Relaxed structures from a DFT study of NH3 adsorbed on Mo(110) precovered with 12.5 NH per nm²

They can include metastable forms and reference structures, such as a clean host or a free molecule. Learned potentials proposed many of the starting structures, and made any amorphous part.

A slab (H17Mo64N15), relaxed in rev-vdW-DF2 with the first 32 atoms held:
96
Lattice="10.9074 0 0 -3.6358 10.2836 0 0 0 25" pbc="T T F"
Mo 0 0 6
Mo 2.727 0 6
Mo 5.454 0 6
Mo 8.181 0 6
Mo -0.909 2.571 6
Mo 1.818 2.571 6
Mo 4.545 2.571 6
Mo 7.272 2.571 6
Mo -1.818 5.142 6
Mo 0.909 5.142 6
Mo 3.636 5.142 6
Mo 6.363 5.142 6
Mo -2.727 7.713 6
Mo 0 7.713 6
Mo 2.727 7.713 6
Mo 5.454 7.713 6
Mo 0.909 1.285 8.226
Mo 3.636 1.285 8.226
Mo 6.363 1.285 8.226
Mo 9.089 1.285 8.226
Mo 0 3.856 8.226
Mo 2.727 3.856 8.226
Mo 5.454 3.856 8.226
Mo 8.181 3.856 8.226
Mo -0.909 6.427 8.226
Mo 1.818 6.427 8.226
Mo 4.545 6.427 8.226
Mo 7.272 6.427 8.226
Mo -1.818 8.998 8.226
Mo 0.909 8.998 8.226
Mo 3.636 8.998 8.226
Mo 6.363 8.998 8.226
Mo 10.019 2.498 10.426
Mo -1.793 5.076 10.445
Mo 0.93 5.136 10.439
Mo 6.374 5.137 10.438
Mo -2.698 7.644 10.429
Mo 7.297 10.206 10.418
Mo 5.438 0.041 10.471
Mo 1.868 2.553 10.489
Mo 4.518 2.603 10.536
Mo 7.272 2.579 10.452
Mo 3.625 5.177 10.47
Mo 0.042 7.666 10.453
Mo 5.455 7.698 10.464
Mo 2.696 7.761 10.476
Mo -0.854 10.239 10.474
Mo 4.544 10.28 10.476
Mo 1.018 0.888 12.623
Mo 0.096 3.486 12.634
Mo -1.662 8.588 12.639
Mo -0.757 6.039 12.669
Mo 7.38 6.314 12.738
Mo 4.6 6.625 12.667
Mo 6.508 8.908 12.728
Mo 3.72 9.188 12.686
Mo 9.217 1.193 12.756
Mo 6.425 1.432 12.763
Mo 8.266 3.742 12.752
Mo 5.481 4.03 12.774
Mo 2.618 4.268 12.764
Mo 0.867 9.494 12.805
Mo 1.774 6.878 12.872
Mo 3.565 1.785 12.977
N 2.597 0.005 13.701
N 1.656 2.556 13.715
N 0.877 5.14 13.769
N -0.008 7.761 13.758
N 10.526 0.226 13.995
N 7.715 0.465 13.992
N 9.604 2.812 13.999
N 6.784 3.068 14.011
N 8.702 5.378 13.982
N 5.845 5.672 13.975
N 7.803 7.941 13.976
N 4.944 8.191 13.964
N 5 0.794 14.095
N 4.016 3.5 14.105
H 1.632 2.609 14.745
H -1.023 10.244 14.732
H 0.777 5.089 14.796
H -0.129 7.752 14.787
H 10.571 0.208 15.022
H 7.773 0.432 15.016
H 9.628 2.801 15.026
H 6.815 3.033 15.038
H 8.713 5.348 15.009
H 5.874 5.694 15.002
H 7.832 7.914 15.004
H 5.185 8.22 14.964
H 5.173 0.832 15.109
H 4.142 3.5 15.127
N 2.446 7.059 15.097
H 3.223 7.725 15.157
H 2.778 6.15 15.437
H 1.68 7.383 15.699

A slab (H17Mo64N15), relaxed in rev-vdW-DF2 with the first 32 atoms held:
96
Lattice="10.9074 0 0 -3.6358 10.2836 0 0 0 25" pbc="T T F"
Mo 0 0 6
Mo 2.727 0 6
Mo 5.454 0 6
Mo 8.181 0 6
Mo -0.909 2.571 6
Mo 1.818 2.571 6
Mo 4.545 2.571 6
Mo 7.272 2.571 6
Mo -1.818 5.142 6
Mo 0.909 5.142 6
Mo 3.636 5.142 6
Mo 6.363 5.142 6
Mo -2.727 7.713 6
Mo 0 7.713 6
Mo 2.727 7.713 6
Mo 5.454 7.713 6
Mo 0.909 1.285 8.226
Mo 3.636 1.285 8.226
Mo 6.363 1.285 8.226
Mo 9.089 1.285 8.226
Mo 0 3.856 8.226
Mo 2.727 3.856 8.226
Mo 5.454 3.856 8.226
Mo 8.181 3.856 8.226
Mo -0.909 6.427 8.226
Mo 1.818 6.427 8.226
Mo 4.545 6.427 8.226
Mo 7.272 6.427 8.226
Mo -1.818 8.998 8.226
Mo 0.909 8.998 8.226
Mo 3.636 8.998 8.226
Mo 6.363 8.998 8.226
Mo 5.428 0.014 10.444
Mo 10.895 0.006 10.444
Mo 8.153 0.064 10.445
Mo 7.245 2.64 10.435
Mo 6.337 5.223 10.425
Mo 0.019 7.661 10.441
Mo 2.698 7.753 10.433
Mo 5.426 7.785 10.439
Mo 1.842 2.541 10.539
Mo 4.496 2.59 10.492
Mo 9.993 2.564 10.454
Mo 0.931 5.094 10.478
Mo 9.087 5.146 10.479
Mo 3.586 5.187 10.475
Mo -2.725 7.728 10.478
Mo -0.905 10.253 10.467
Mo 6.266 1.652 12.649
Mo 5.346 4.256 12.631
Mo -0.973 6.26 12.701
Mo 7.136 6.529 12.747
Mo 4.389 6.846 12.653
Mo 0.967 8.564 12.716
Mo -1.842 8.807 12.689
Mo 6.262 9.115 12.747
Mo 3.499 9.388 12.669
Mo 3.73 0.864 12.774
Mo 0.877 1.113 12.776
Mo 9.001 1.4 12.759
Mo -0.072 3.708 12.764
Mo 8.054 3.955 12.759
Mo 1.845 5.942 12.804
Mo 2.795 3.368 12.968
N 4.703 2.584 13.72
N 3.765 5.143 13.706
N 2.685 7.681 13.741
N 1.816 10.25 13.752
N -0.424 2.077 14.017
N 7.666 2.337 14.006
N -1.352 4.694 13.991
N 6.746 4.919 14.002
N -2.219 7.233 13.964
N 5.832 7.488 13.989
N -3.107 9.754 13.984
N 4.933 10.049 13.994
N 2.338 1.664 14.099
N 1.357 4.353 14.085
H 4.721 2.537 14.749
H 3.748 5.187 14.736
H 2.739 7.731 14.771
H 1.885 10.225 14.781
H -0.45 2.111 15.043
H 7.644 2.353 15.033
H -1.419 4.752 15.013
H 6.708 4.938 15.028
H -2.264 7.254 14.989
H 5.817 7.524 15.016
H -3.13 9.726 15.01
H 4.93 10.084 15.021
H 2.223 1.641 15.121
H 1.186 4.32 15.099
H 0.116 7.398 15.655
H -0.446 8.922 15.661
N -0.288 8.112 16.273
H 0.433 8.375 16.949

A slab (H17Mo64N15), relaxed in rev-vdW-DF2 with the first 32 atoms held:
96
Lattice="10.9074 0 0 -3.6358 10.2836 0 0 0 25" pbc="T T F"
Mo 0 0 6
Mo 2.727 0 6
Mo 5.454 0 6
Mo 8.181 0 6
Mo -0.909 2.571 6
Mo 1.818 2.571 6
Mo 4.545 2.571 6
Mo 7.272 2.571 6
Mo -1.818 5.142 6
Mo 0.909 5.142 6
Mo 3.636 5.142 6
Mo 6.363 5.142 6
Mo -2.727 7.713 6
Mo 0 7.713 6
Mo 2.727 7.713 6
Mo 5.454 7.713 6
Mo 0.909 1.285 8.226
Mo 3.636 1.285 8.226
Mo 6.363 1.285 8.226
Mo 9.089 1.285 8.226
Mo 0 3.856 8.226
Mo 2.727 3.856 8.226
Mo 5.454 3.856 8.226
Mo 8.181 3.856 8.226
Mo -0.909 6.427 8.226
Mo 1.818 6.427 8.226
Mo 4.545 6.427 8.226
Mo 7.272 6.427 8.226
Mo -1.818 8.998 8.226
Mo 0.909 8.998 8.226
Mo 3.636 8.998 8.226
Mo 6.363 8.998 8.226
Mo 5.428 0.014 10.443
Mo 10.895 0.006 10.444
Mo 8.153 0.065 10.445
Mo 7.245 2.64 10.435
Mo 6.337 5.223 10.425
Mo 0.019 7.662 10.441
Mo 2.698 7.753 10.433
Mo 5.426 7.785 10.439
Mo 1.841 2.541 10.539
Mo 4.496 2.59 10.492
Mo 9.993 2.564 10.454
Mo 0.931 5.094 10.478
Mo 9.087 5.146 10.48
Mo 3.586 5.187 10.475
Mo -2.725 7.728 10.478
Mo -0.905 10.253 10.466
Mo 6.266 1.653 12.649
Mo 5.346 4.257 12.631
Mo -0.972 6.261 12.702
Mo 7.137 6.529 12.748
Mo 4.389 6.847 12.654
Mo 0.967 8.565 12.716
Mo -1.843 8.807 12.689
Mo 6.263 9.115 12.747
Mo 3.499 9.388 12.669
Mo 3.73 0.865 12.773
Mo 0.878 1.113 12.776
Mo 9.001 1.401 12.759
Mo -0.072 3.708 12.764
Mo 8.054 3.955 12.758
Mo 1.845 5.943 12.804
Mo 2.795 3.368 12.968
N 4.703 2.585 13.719
N 3.765 5.144 13.706
N 2.685 7.681 13.741
N 1.815 10.25 13.751
N -0.424 2.077 14.016
N 7.666 2.337 14.006
N -1.352 4.695 13.991
N 6.746 4.919 14.002
N -2.219 7.234 13.964
N 5.832 7.488 13.989
N -3.107 9.754 13.984
N 4.933 10.049 13.994
N 2.338 1.665 14.099
N 1.356 4.354 14.085
H 4.721 2.537 14.749
H 3.748 5.187 14.736
H 2.739 7.732 14.771
H 1.885 10.225 14.781
H -0.45 2.112 15.043
H 7.644 2.353 15.033
H -1.419 4.751 15.013
H 6.708 4.938 15.028
H -2.264 7.258 14.99
H 5.817 7.525 15.016
H -3.129 9.726 15.01
H 4.929 10.084 15.021
H 2.223 1.643 15.121
H 1.185 4.321 15.099
H -0.455 8.966 15.624
H 0.123 7.448 15.66
N -0.286 8.175 16.259
H 0.436 8.466 16.923

A slab (H14Mo64N14), relaxed in rev-vdW-DF2 with the first 32 atoms held:
92
Lattice="10.9074 0 0 -3.6358 10.2836 0 0 0 25" pbc="T T F"
Mo 0 0 6
Mo 2.727 0 6
Mo 5.454 0 6
Mo 8.181 0 6
Mo -0.909 2.571 6
Mo 1.818 2.571 6
Mo 4.545 2.571 6
Mo 7.272 2.571 6
Mo -1.818 5.142 6
Mo 0.909 5.142 6
Mo 3.636 5.142 6
Mo 6.363 5.142 6
Mo -2.727 7.713 6
Mo 0 7.713 6
Mo 2.727 7.713 6
Mo 5.454 7.713 6
Mo 0.909 1.285 8.226
Mo 3.636 1.285 8.226
Mo 6.363 1.285 8.226
Mo 9.089 1.285 8.226
Mo 0 3.856 8.226
Mo 2.727 3.856 8.226
Mo 5.454 3.856 8.226
Mo 8.181 3.856 8.226
Mo -0.909 6.427 8.226
Mo 1.818 6.427 8.226
Mo 4.545 6.427 8.226
Mo 7.272 6.427 8.226
Mo -1.818 8.998 8.226
Mo 0.909 8.998 8.226
Mo 3.636 8.998 8.226
Mo 6.363 8.998 8.226
Mo -0.882 2.503 10.435
Mo -1.79 5.078 10.446
Mo 0.934 5.129 10.444
Mo 6.374 5.136 10.444
Mo -2.701 7.641 10.439
Mo 0.029 7.673 10.432
Mo 2.708 7.765 10.442
Mo 7.296 10.203 10.425
Mo 5.432 0.048 10.477
Mo 1.866 2.552 10.491
Mo 4.521 2.601 10.537
Mo 7.278 2.578 10.454
Mo 3.632 5.173 10.466
Mo 5.45 7.697 10.482
Mo -0.859 10.239 10.474
Mo 4.547 10.279 10.482
Mo 1.017 0.885 12.63
Mo 0.097 3.49 12.649
Mo -0.772 6.038 12.67
Mo 7.371 6.311 12.748
Mo 4.566 6.619 12.699
Mo 1.762 6.859 12.715
Mo -1.662 8.578 12.653
Mo 6.499 8.898 12.749
Mo 3.698 9.165 12.709
Mo 9.217 1.189 12.759
Mo 6.436 1.435 12.761
Mo 8.27 3.743 12.758
Mo 5.486 4.029 12.773
Mo 2.634 4.275 12.77
Mo 0.883 9.481 12.8
Mo 3.568 1.772 12.965
N 1.66 2.557 13.718
N 0.046 7.745 13.739
N -1.038 10.281 13.704
N 0.915 5.176 13.75
N 10.525 0.224 14.003
N 7.716 0.451 13.99
N 9.605 2.807 14.006
N 6.787 3.065 14.014
N 8.702 5.377 13.995
N 5.836 5.669 13.985
N 7.803 7.938 13.991
N 4.944 8.192 13.972
N 5.007 0.787 14.08
N 4.025 3.475 14.093
H 1.643 2.606 14.748
H -1.019 10.237 14.735
H 0.852 5.199 14.78
H -0.004 7.7 14.769
H 10.565 0.211 15.029
H 7.774 0.402 15.014
H 9.625 2.792 15.033
H 6.812 3.031 15.041
H 8.706 5.341 15.022
H 5.854 5.684 15.011
H 7.824 7.902 15.018
H 5.024 8.188 14.995
H 5.177 0.81 15.094
H 4.133 3.506 15.116
